Relaxed structures: P4mm PbTiO3(100) on P63/mmc InSe(0001)

5 cells of PbTiO3(100) on 6 of InSe(0001), with [010] along [11-20]; the film is strained by +3.3% and +1.2% in the plane and −1.4% along its normal. The learned potential PET-MAD placed the film on the substrate, for up to three pairs of terminations. DFT then relaxed up to 6 Å on each side of the interface, with the rest of the substrate held and the rest of the film rigid, and the same atoms of each slab alone.

The interface (36 In, 75 O, 25 Pb, 36 Se and 25 Ti atoms), relaxed in r2SCAN+rVV10:
197
Lattice="4.0256 0 0 0 20.9178 0 0 0 56" pbc="T T F"
Se 0.006 2.33 6.839
Se 2.019 5.816 6.839
Se 0.006 9.303 6.839
Se 2.019 12.789 6.839
Se 0.006 16.275 6.839
Se 2.019 19.762 6.839
In 2.019 1.17 8.108
In 0.006 4.656 8.108
In 2.019 8.142 8.108
In 0.006 11.629 8.108
In 2.019 15.115 8.108
In 0.006 18.601 8.108
In 2.013 1.162 10.906
In 0 4.648 10.906
In 2.013 8.135 10.906
In 0 11.621 10.906
In 2.013 15.107 10.906
In 0 18.594 10.906
Se 0 2.324 12.174
Se 2.013 5.811 12.174
Se 0 9.297 12.174
Se 2.013 12.783 12.174
Se 0 16.269 12.174
Se 2.013 19.756 12.174
Se 2.013 1.162 15.303
Se 0 4.648 15.303
Se 2.013 8.135 15.303
Se 0 11.621 15.303
Se 2.013 15.107 15.303
Se 0 18.594 15.303
In 0 2.324 16.571
In 2.013 5.811 16.571
In 0 9.297 16.571
In 2.013 12.783 16.571
In 0 16.269 16.571
In 2.013 19.756 16.571
In 0 2.324 19.362
In 2.013 5.811 19.362
In 0 9.297 19.362
In 2.013 12.783 19.362
In 0 16.269 19.362
In 2.013 19.756 19.362
Se 2.013 1.162 20.629
Se 0 4.648 20.629
Se 2.013 8.135 20.629
Se 0 11.621 20.629
Se 2.013 15.107 20.629
Se 0 18.594 20.629
Se 0 2.324 23.758
Se 2.013 5.811 23.758
Se 0 9.297 23.758
Se 2.013 12.783 23.758
Se 0 16.269 23.758
Se 2.013 19.756 23.758
In 2.011 1.174 25.035
In 4.024 4.654 25.02
In 2.012 8.127 25.013
In 0.001 11.611 25.015
In 2.009 15.111 25.032
In 0.004 18.594 25.019
In 2.005 1.197 27.834
In 4.005 4.682 27.792
In 1.999 8.038 27.779
In 0.001 11.581 27.799
In 2.001 15.066 27.836
In 0.014 18.609 27.805
Se 4.013 9.213 29.012
Se 4.01 2.373 29.081
Se 1.991 5.775 29.098
Se 2.017 12.742 29.077
Se 4.003 16.264 29.067
Se 2.039 19.767 29.066
O 1.863 7.875 31.781
O 1.794 16.211 31.85
O 3.783 5.398 31.906
O 3.693 18.323 31.876
O 1.708 3.437 31.972
Ti 3.721 8.28 32.013
O 3.788 10.024 32.036
O 3.775 13.943 32.005
Ti 3.643 16.572 31.996
O 3.689 1.38 32.078
Ti 3.881 3.612 32.082
O 1.785 11.989 32.132
O 1.631 20.334 32.103
Ti 3.607 12.15 32.194
Ti 3.836 20.501 32.163
Pb 1.807 5.997 33.336
Pb 1.644 14.452 33.476
O 3.826 7.779 33.745
Pb 1.843 1.792 33.817
O 3.79 16.229 33.794
O 3.732 3.482 33.898
Pb 1.71 18.593 33.946
O 3.685 20.196 33.95
O 3.782 11.935 33.993
Pb 1.652 10.261 34.053
O 3.74 1.437 35.81
O 1.723 3.578 35.828
Ti 3.85 3.925 35.818
O 3.803 5.679 35.77
O 1.809 7.748 35.775
Ti 3.661 7.966 35.785
O 3.775 9.755 35.753
O 3.752 14.095 35.821
O 1.774 16.158 35.811
Ti 3.645 16.402 35.806
O 3.727 18.182 35.811
O 1.709 20.28 35.813
O 1.751 11.966 35.852
Ti 3.708 12.356 35.868
Ti 3.78 20.61 35.862
Pb 1.739 2 37.722
O 3.755 3.506 37.722
Pb 1.739 6.184 37.722
O 3.755 7.689 37.722
Pb 1.739 10.367 37.722
O 3.755 11.873 37.722
Pb 1.739 14.551 37.722
O 3.755 16.057 37.722
Pb 1.739 18.734 37.722
O 3.755 20.24 37.722
O 3.755 1.451 39.644
O 1.742 3.55 39.643
Ti 3.754 3.893 39.642
O 3.755 5.634 39.644
O 1.742 7.734 39.643
Ti 3.754 8.077 39.642
O 3.755 9.818 39.644
O 1.742 11.918 39.643
Ti 3.754 12.261 39.642
O 3.755 14.002 39.644
O 1.742 16.101 39.643
Ti 3.754 16.444 39.642
O 3.755 18.185 39.644
O 1.742 20.285 39.643
Ti 3.754 20.628 39.642
Pb 1.739 2 41.564
O 3.755 3.506 41.564
Pb 1.739 6.184 41.564
O 3.755 7.689 41.564
Pb 1.739 10.367 41.564
O 3.755 11.873 41.564
Pb 1.739 14.551 41.564
O 3.755 16.057 41.564
Pb 1.739 18.734 41.564
O 3.755 20.24 41.564
O 3.755 1.451 43.486
O 1.742 3.55 43.485
Ti 3.754 3.893 43.484
O 3.755 5.634 43.486
O 1.742 7.734 43.485
Ti 3.754 8.077 43.484
O 3.755 9.818 43.486
O 1.742 11.918 43.485
Ti 3.754 12.261 43.484
O 3.755 14.002 43.486
O 1.742 16.101 43.485
Ti 3.754 16.444 43.484
O 3.755 18.185 43.486
O 1.742 20.285 43.485
Ti 3.754 20.628 43.484
Pb 1.748 1.995 45.36
O 3.751 3.5 45.385
Pb 1.748 6.178 45.36
O 3.751 7.683 45.385
Pb 1.748 10.362 45.36
O 3.751 11.867 45.385
Pb 1.748 14.546 45.36
O 3.751 16.05 45.385
Pb 1.748 18.729 45.36
O 3.751 20.234 45.385
O 3.746 1.48 47.338
O 1.738 3.537 47.327
O 3.746 5.664 47.338
O 1.738 7.72 47.327
O 3.746 9.847 47.338
O 1.738 11.904 47.327
O 3.746 14.031 47.338
O 1.738 16.087 47.327
O 3.746 18.215 47.338
O 1.738 20.271 47.327
Ti 3.763 3.896 47.356
Ti 3.763 8.08 47.356
Ti 3.763 12.263 47.356
Ti 3.763 16.447 47.356
Ti 3.763 20.631 47.356
Pb 1.761 2.155 49.15
O 3.752 3.484 49.176
Pb 1.761 6.339 49.15
O 3.752 7.668 49.176
Pb 1.761 10.523 49.15
O 3.752 11.851 49.176
Pb 1.761 14.706 49.15
O 3.752 16.035 49.176
Pb 1.761 18.89 49.15
O 3.752 20.218 49.176

The strained slab of P4mm PbTiO3(100) alone (75 O, 25 Pb and 25 Ti atoms), relaxed in r2SCAN+rVV10:
125
Lattice="4.0256 0 0 0 20.9178 0 0 0 30.72" pbc="T T F"
O 1.834 7.778 6.688
O 1.762 16.17 6.735
O 3.789 9.918 6.78
O 3.692 18.277 6.832
O 3.7 1.44 6.863
O 1.695 3.469 6.911
O 3.762 5.412 6.859
Ti 3.714 8.178 6.902
O 1.792 11.93 6.933
O 3.765 13.866 6.9
Ti 3.658 16.532 6.932
O 1.631 20.335 6.863
Ti 3.875 3.616 7.002
Ti 3.609 12.059 7.023
Ti 3.837 20.575 6.982
Pb 1.785 5.96 8.244
Pb 1.654 14.356 8.305
O 3.805 7.802 8.657
O 3.767 16.189 8.695
Pb 1.714 18.62 8.72
Pb 1.835 1.807 8.761
O 3.73 3.437 8.81
O 3.77 11.83 8.83
O 3.693 20.279 8.775
Pb 1.648 10.204 8.91
O 3.738 1.412 10.707
O 1.725 3.549 10.707
Ti 3.828 3.911 10.716
O 3.79 5.658 10.665
O 1.795 7.742 10.678
Ti 3.652 7.965 10.678
O 3.766 9.749 10.659
O 1.743 11.912 10.704
Ti 3.709 12.296 10.726
O 3.744 14.033 10.681
O 1.77 16.147 10.71
Ti 3.627 16.403 10.688
O 3.716 18.183 10.664
O 1.706 20.272 10.68
Ti 3.783 20.578 10.729
Pb 1.734 1.977 12.599
O 3.75 3.483 12.599
Pb 1.734 6.161 12.599
O 3.75 7.667 12.599
Pb 1.734 10.344 12.599
O 3.75 11.85 12.599
Pb 1.734 14.528 12.599
O 3.75 16.034 12.599
Pb 1.734 18.711 12.599
O 3.75 20.217 12.599
O 3.75 1.428 14.521
O 1.737 3.527 14.52
Ti 3.749 3.871 14.519
O 3.75 5.611 14.521
O 1.737 7.711 14.52
Ti 3.749 8.054 14.519
O 3.75 9.795 14.521
O 1.737 11.895 14.52
Ti 3.749 12.238 14.519
O 3.75 13.979 14.521
O 1.737 16.078 14.52
Ti 3.749 16.421 14.519
O 3.75 18.162 14.521
O 1.737 20.262 14.52
Ti 3.749 20.605 14.519
Pb 1.734 1.977 16.441
O 3.75 3.483 16.442
Pb 1.734 6.161 16.441
O 3.75 7.667 16.442
Pb 1.734 10.344 16.441
O 3.75 11.85 16.442
Pb 1.734 14.528 16.441
O 3.75 16.034 16.442
Pb 1.734 18.711 16.441
O 3.75 20.217 16.442
O 3.75 1.428 18.363
O 1.737 3.527 18.362
Ti 3.749 3.871 18.361
O 3.75 5.611 18.363
O 1.737 7.711 18.362
Ti 3.749 8.054 18.361
O 3.75 9.795 18.363
O 1.737 11.895 18.362
Ti 3.749 12.238 18.361
O 3.75 13.979 18.363
O 1.737 16.078 18.362
Ti 3.749 16.421 18.361
O 3.75 18.162 18.363
O 1.737 20.262 18.362
Ti 3.749 20.605 18.361
Pb 1.743 1.972 20.238
Pb 1.743 6.156 20.238
Pb 1.743 10.339 20.238
Pb 1.743 14.523 20.238
Pb 1.743 18.706 20.238
O 3.745 3.477 20.262
O 3.745 7.66 20.262
O 3.745 11.844 20.262
O 3.745 16.027 20.262
O 3.745 20.211 20.262
O 3.741 1.457 22.215
O 1.733 3.514 22.204
Ti 3.758 3.873 22.233
O 3.741 5.641 22.215
O 1.733 7.697 22.204
Ti 3.758 8.057 22.233
O 3.741 9.825 22.215
O 1.733 11.881 22.204
Ti 3.758 12.241 22.233
O 3.741 14.008 22.215
O 1.733 16.064 22.204
Ti 3.758 16.424 22.233
O 3.741 18.192 22.215
O 1.733 20.248 22.204
Ti 3.758 20.608 22.233
Pb 1.756 2.133 24.027
Pb 1.756 6.316 24.027
Pb 1.756 10.5 24.027
Pb 1.756 14.683 24.027
Pb 1.756 18.867 24.027
O 3.747 3.461 24.053
O 3.747 7.645 24.053
O 3.747 11.828 24.053
O 3.747 16.012 24.053
O 3.747 20.195 24.053

The interface (36 In, 75 O, 25 Pb, 36 Se and 25 Ti atoms), relaxed in r2SCAN+rVV10:
197
Lattice="4.0256 0 0 0 20.9178 0 0 0 56" pbc="T T F"
Se 0.006 2.33 6.645
Se 2.019 5.816 6.645
Se 0.006 9.303 6.645
Se 2.019 12.789 6.645
Se 0.006 16.275 6.645
Se 2.019 19.762 6.645
In 2.019 1.17 7.915
In 0.006 4.656 7.915
In 2.019 8.142 7.915
In 0.006 11.629 7.915
In 2.019 15.115 7.915
In 0.006 18.601 7.915
In 2.013 1.162 10.713
In 0 4.648 10.713
In 2.013 8.135 10.713
In 0 11.621 10.713
In 2.013 15.107 10.713
In 0 18.594 10.713
Se 0 2.324 11.98
Se 2.013 5.811 11.98
Se 0 9.297 11.98
Se 2.013 12.783 11.98
Se 0 16.269 11.98
Se 2.013 19.756 11.98
Se 2.013 1.162 15.109
Se 0 4.648 15.109
Se 2.013 8.135 15.109
Se 0 11.621 15.109
Se 2.013 15.107 15.109
Se 0 18.594 15.109
In 0 2.324 16.377
In 2.013 5.811 16.377
In 0 9.297 16.377
In 2.013 12.783 16.377
In 0 16.269 16.377
In 2.013 19.756 16.377
In 0 2.324 19.168
In 2.013 5.811 19.168
In 0 9.297 19.168
In 2.013 12.783 19.168
In 0 16.269 19.168
In 2.013 19.756 19.168
Se 2.013 1.162 20.436
Se 0 4.648 20.436
Se 2.013 8.135 20.436
Se 0 11.621 20.436
Se 2.013 15.107 20.436
Se 0 18.594 20.436
Se 0 2.324 23.565
Se 2.013 5.811 23.565
Se 0 9.297 23.565
Se 2.013 12.783 23.565
Se 0 16.269 23.565
Se 2.013 19.756 23.565
In 2.013 1.166 24.821
In 0 4.653 24.832
In 2.012 8.136 24.832
In 0 11.62 24.836
In 2.013 15.108 24.826
In 0 18.59 24.82
In 2.009 1.19 27.603
In 4.024 4.653 27.621
In 2.01 8.146 27.619
In 4.02 11.609 27.63
In 2.012 15.114 27.614
In 4.021 18.559 27.598
Se 2.008 19.752 28.819
Se 4.023 2.33 28.891
Se 2.012 5.809 28.886
Se 4.022 9.288 28.913
Se 2.007 12.792 28.883
Se 4.024 16.264 28.904
O 0.096 1.545 32.141
O 0.115 5.791 32.107
Pb 2.171 7.142 32.144
O 0.025 14.12 32.109
Pb 2.076 15.483 32.143
O 0.056 18.359 32.132
Pb 1.936 2.943 32.167
O 0.073 9.939 32.151
Pb 2.253 11.326 32.202
Pb 1.992 19.736 32.218
O 0.161 3.604 33.918
Ti 0.111 5.386 33.926
Ti 0.064 13.749 33.937
O 0.027 16.135 33.922
Ti 0.028 17.915 33.936
Ti 0.028 1.187 33.965
O 2.096 1.543 33.996
O 2.122 5.724 33.967
O 0.09 7.762 33.97
Ti 0.133 9.537 33.962
O 2.09 9.889 34.012
O 4.022 11.97 33.957
O 2.049 14.089 33.974
O 2.066 18.251 34.001
O 0.079 20.331 34.003
O 0.085 1.598 35.923
Pb 2.059 3.097 35.949
O 0.088 5.745 35.91
Pb 2.112 7.263 35.935
O 0.067 9.946 35.923
Pb 2.118 11.454 35.947
O 0.053 14.13 35.913
Pb 2.078 15.64 35.94
O 0.067 18.292 35.918
Pb 2.059 19.806 35.943
Ti 0.071 1.19 37.819
O 2.085 1.533 37.82
O 0.072 3.632 37.821
Ti 0.071 5.373 37.819
O 2.085 5.716 37.82
O 0.072 7.816 37.821
Ti 0.071 9.557 37.819
O 2.085 9.9 37.82
O 0.072 11.999 37.821
Ti 0.071 13.74 37.819
O 2.085 14.083 37.82
O 0.072 16.183 37.821
Ti 0.071 17.924 37.819
O 2.085 18.267 37.82
O 0.072 20.366 37.821
O 0.072 1.577 39.741
Pb 2.082 3.083 39.741
O 0.072 5.761 39.741
Pb 2.082 7.267 39.741
O 0.072 9.944 39.741
Pb 2.082 11.45 39.741
O 0.072 14.128 39.741
Pb 2.082 15.634 39.741
O 0.072 18.311 39.741
Pb 2.082 19.817 39.741
Ti 0.071 1.19 41.661
O 2.085 1.533 41.662
O 0.072 3.632 41.663
Ti 0.071 5.373 41.661
O 2.085 5.716 41.662
O 0.072 7.816 41.663
Ti 0.071 9.557 41.661
O 2.085 9.9 41.662
O 0.072 11.999 41.663
Ti 0.071 13.74 41.661
O 2.085 14.083 41.662
O 0.072 16.183 41.663
Ti 0.071 17.924 41.661
O 2.085 18.267 41.662
O 0.072 20.366 41.663
O 0.072 1.577 43.583
Pb 2.082 3.083 43.583
O 0.072 5.761 43.583
Pb 2.082 7.267 43.583
O 0.072 9.944 43.583
Pb 2.082 11.45 43.583
O 0.072 14.128 43.583
Pb 2.082 15.634 43.583
O 0.072 18.311 43.583
Pb 2.082 19.817 43.583
Ti 4.013 1.19 45.469
O 2.107 1.507 45.482
O 0.067 3.62 45.499
Ti 4.013 5.373 45.469
O 2.107 5.691 45.482
O 0.067 7.804 45.499
Ti 4.013 9.557 45.469
O 2.107 9.874 45.482
O 0.067 11.987 45.499
Ti 4.013 13.74 45.469
O 2.107 14.058 45.482
O 0.067 16.171 45.499
Ti 4.013 17.924 45.469
O 2.107 18.241 45.482
O 0.067 20.354 45.499
O 0.108 1.524 47.416
O 0.108 5.708 47.416
O 0.108 9.892 47.416
O 0.108 14.075 47.416
O 0.108 18.259 47.416
Pb 1.988 3.198 47.574
Pb 1.988 7.382 47.574
Pb 1.988 11.565 47.574
Pb 1.988 15.749 47.574
Pb 1.988 19.933 47.574
Ti 3.996 1.21 49.201
Ti 3.996 5.393 49.201
Ti 3.996 9.577 49.201
Ti 3.996 13.761 49.201
Ti 3.996 17.944 49.201
O 0.085 3.629 49.294
O 0.085 7.812 49.294
O 0.085 11.996 49.294
O 0.085 16.179 49.294
O 0.085 20.363 49.294
O 2.138 1.474 49.351
O 2.138 5.658 49.351
O 2.138 9.842 49.351
O 2.138 14.025 49.351
O 2.138 18.209 49.351

The strained slab of P4mm PbTiO3(100) alone (75 O, 25 Pb and 25 Ti atoms), relaxed in r2SCAN+rVV10:
125
Lattice="4.0256 0 0 0 20.9178 0 0 0 30.24" pbc="T T F"
O 0.114 1.584 6.509
O 0.134 5.789 6.51
O 0.055 9.946 6.512
O 0.009 14.141 6.507
Pb 2.188 15.524 6.549
O 0.012 18.322 6.512
Pb 1.922 2.98 6.551
Pb 2.279 7.162 6.552
Pb 2.284 11.35 6.557
Pb 1.829 19.717 6.554
Ti 0.019 1.21 8.325
O 0.196 3.614 8.319
Ti 0.148 5.397 8.323
O 0.06 7.79 8.338
Ti 0.141 9.569 8.326
O 4.008 11.978 8.322
Ti 0.086 13.76 8.323
O 3.964 16.155 8.327
Ti 3.992 17.937 8.324
O 0.118 20.347 8.331
O 2.113 1.56 8.368
O 2.138 5.745 8.368
O 2.079 9.922 8.371
O 2.033 14.106 8.366
O 2.031 18.291 8.37
O 0.093 1.594 10.298
Pb 2.057 3.102 10.332
O 0.092 5.771 10.299
Pb 2.13 7.284 10.328
O 0.059 9.96 10.3
Pb 2.124 11.466 10.329
O 0.039 14.14 10.297
Pb 2.087 15.65 10.331
O 0.052 18.323 10.298
Pb 2.02 19.832 10.325
Ti 0.068 1.202 12.202
O 2.082 1.546 12.202
O 0.069 3.645 12.204
Ti 0.068 5.386 12.202
O 2.082 5.729 12.202
O 0.069 7.829 12.204
Ti 0.068 9.57 12.202
O 2.082 9.913 12.202
O 0.069 12.012 12.204
Ti 0.068 13.753 12.202
O 2.082 14.096 12.202
O 0.069 16.196 12.204
Ti 0.068 17.937 12.202
O 2.082 18.28 12.202
O 0.069 20.379 12.204
O 0.069 1.59 14.124
Pb 2.079 3.096 14.124
O 0.069 5.774 14.124
Pb 2.079 7.279 14.124
O 0.069 9.957 14.124
Pb 2.079 11.463 14.124
O 0.069 14.141 14.124
Pb 2.079 15.647 14.124
O 0.069 18.324 14.124
Pb 2.079 19.83 14.124
Ti 0.068 1.202 16.044
O 2.082 1.546 16.044
O 0.069 3.645 16.046
Ti 0.068 5.386 16.044
O 2.082 5.729 16.044
O 0.069 7.829 16.046
Ti 0.068 9.57 16.044
O 2.082 9.913 16.044
O 0.069 12.012 16.046
Ti 0.068 13.753 16.044
O 2.082 14.096 16.044
O 0.069 16.196 16.046
Ti 0.068 17.937 16.044
O 2.082 18.28 16.044
O 0.069 20.379 16.046
O 0.069 1.59 17.966
Pb 2.079 3.096 17.966
O 0.069 5.774 17.966
Pb 2.079 7.279 17.966
O 0.069 9.957 17.966
Pb 2.079 11.463 17.966
O 0.069 14.141 17.966
Pb 2.079 15.647 17.966
O 0.069 18.324 17.966
Pb 2.079 19.83 17.966
Ti 4.01 1.203 19.851
O 2.104 1.52 19.865
O 0.063 3.633 19.881
Ti 4.01 5.386 19.851
O 2.104 5.704 19.865
O 0.063 7.816 19.881
Ti 4.01 9.57 19.851
O 2.104 9.887 19.865
O 0.063 12 19.881
Ti 4.01 13.753 19.851
O 2.104 14.071 19.865
O 0.063 16.184 19.881
Ti 4.01 17.937 19.851
O 2.104 18.254 19.865
O 0.063 20.367 19.881
O 0.104 1.537 21.798
O 0.104 5.721 21.798
O 0.104 9.905 21.798
O 0.104 14.088 21.798
O 0.104 18.272 21.798
Pb 1.984 3.211 21.957
Pb 1.984 7.395 21.957
Pb 1.984 11.578 21.957
Pb 1.984 15.762 21.957
Pb 1.984 19.945 21.957
Ti 3.993 1.223 23.584
Ti 3.993 5.406 23.584
Ti 3.993 9.59 23.584
Ti 3.993 13.774 23.584
Ti 3.993 17.957 23.584
O 2.135 1.487 23.734
O 0.082 3.642 23.676
O 2.135 5.671 23.734
O 0.082 7.825 23.676
O 2.135 9.854 23.734
O 0.082 12.009 23.676
O 2.135 14.038 23.734
O 0.082 16.192 23.676
O 2.135 18.222 23.734
O 0.082 20.376 23.676
